Relaxed crystal structures

Nd2CrN3 (Immm), relaxed in r2SCAN:
{"group": "Immm", "cell": {"a": 3.755, "b": 3.554, "c": 12.989}, "sites": [["Nd", "4i", 0, 0, 0.348], ["Cr", "2a", 0, 0, 0], ["N", "4i", 0, 0, 0.1612], ["N", "2b", 0.5, 0, 0]]}

Nd2CrN2S (Pmmn), relaxed in r2SCAN:
{"group": "Pmmn", "origin": 2, "cell": {"a": 4.054, "b": 3.636, "c": 13.668}, "sites": [["Nd", "2a", 0.25, 0.25, 0.906], ["Nd", "2a", 0.25, 0.25, 0.6399], ["Cr", "2a", 0.25, 0.25, 0.2204], ["N", "2a", 0.25, 0.25, 0.082], ["N", "2b", 0.25, 0.75, 0.767], ["S", "2a", 0.25, 0.25, 0.4131]]}

Nd2CrN2S (Pmmn), relaxed in HSE06:
{"group": "Pmmn", "origin": 2, "cell": {"a": 4.077, "b": 3.611, "c": 13.665}, "sites": [["Nd", "2a", 0.25, 0.25, 0.9072], ["Nd", "2a", 0.25, 0.25, 0.6399], ["Cr", "2a", 0.25, 0.25, 0.2221], ["N", "2a", 0.25, 0.25, 0.0815], ["N", "2b", 0.25, 0.75, 0.7654], ["S", "2a", 0.25, 0.25, 0.4131]]}

Nd2CrN3S (P4/nmm), relaxed in r2SCAN:
{"group": "P4/nmm", "origin": 2, "cell": {"a": 3.866, "c": 13.784}, "sites": [["Nd", "2c", 0.25, 0.25, 0.8937], ["Nd", "2c", 0.25, 0.25, 0.6425], ["Cr", "2c", 0.25, 0.25, 0.2026], ["N", "2c", 0.25, 0.25, 0.0776], ["N", "4f", 0.75, 0.25, 0.2246], ["S", "2c", 0.25, 0.25, 0.421]]}

Nd2CrO4 (I4/mmm), relaxed in r2SCAN:
{"group": "I4/mmm", "cell": {"a": 3.99, "c": 12.256}, "sites": [["Nd", "4e", 0, 0, 0.3499], ["Cr", "2a", 0, 0, 0], ["O", "4c", 0, 0.5, 0], ["O", "4d", 0, 0.5, 0.25]]}

NdCrOS (P4/nmm), relaxed in r2SCAN:
{"group": "P4/nmm", "origin": 2, "cell": {"a": 3.999, "c": 8.538}, "sites": [["Nd", "2c", 0.25, 0.25, 0.1399], ["Cr", "2b", 0.75, 0.25, 0.5], ["S", "2c", 0.25, 0.25, 0.6696], ["O", "2a", 0.75, 0.25, 0]]}

Li5CrS3 (P4/nmm), relaxed in r2SCAN:
{"group": "P4/nmm", "origin": 2, "cell": {"a": 4.03, "c": 17.171}, "sites": [["Cr", "2a", 0.75, 0.25, 0], ["S", "2c", 0.25, 0.25, 0.0863], ["Li", "4f", 0.75, 0.25, 0.1691], ["S", "2c", 0.25, 0.25, 0.7484], ["Li", "4f", 0.75, 0.25, 0.3344], ["S", "2c", 0.25, 0.25, 0.4172], ["Li", "2b", 0.75, 0.25, 0.5]]}

NdCrOS (R-3m), relaxed in r2SCANh:
{"group": "R-3m", "cell": {"a": 3.996, "c": 30.96}, "sites": [["Nd", "6c", 0, 0, 0.3814], ["Cr", "6c", 0, 0, 0.1906], ["S", "6c", 0, 0, 0.1105], ["O", "6c", 0, 0, 0.3052]]}

CrS (P4/nmm), relaxed in r2SCANh:
{"group": "P4/nmm", "origin": 2, "cell": {"a": 4.499, "c": 4.029}, "sites": [["Cr", "2a", 0.75, 0.25, 0], ["S", "2c", 0.25, 0.25, 0.1976]]}

BaCrS2 (P4/nmm), relaxed in r2SCAN:
{"group": "P4/nmm", "origin": 2, "cell": {"a": 4.615, "c": 9.152}, "sites": [["Ba", "2c", 0.25, 0.25, 0.3117], ["Cr", "2c", 0.25, 0.25, 0.9159], ["S", "2a", 0.75, 0.25, 0], ["S", "2c", 0.25, 0.25, 0.651]]}

Cr3VS4 (P-1), relaxed in r2SCAN:
{"group": "P-1", "cell": {"a": 3.596, "b": 6.09, "c": 6.848, "alpha": 62.11, "beta": 81.24, "gamma": 93.94}, "sites": [["V", "1a", 0, 0, 0], ["Cr", "1e", 0.5, 0.5, 0], ["Cr", "2i", 0.2755, 0.2461, 0.4951], ["S", "2i", 0.886, 0.2064, 0.2447], ["S", "2i", 0.3929, 0.7049, 0.241]]}

Cr3VS4 (P-1), relaxed in r2SCAN:
{"group": "P-1", "cell": {"a": 3.434, "b": 6.463, "c": 6.624, "alpha": 69.79, "beta": 74.75, "gamma": 93.2}, "sites": [["V", "1a", 0, 0, 0], ["Cr", "1e", 0.5, 0.5, 0], ["Cr", "2i", 0.2669, 0.2338, 0.5105], ["S", "2i", 0.8953, 0.2178, 0.2512], ["S", "2i", 0.3607, 0.7256, 0.2346]]}
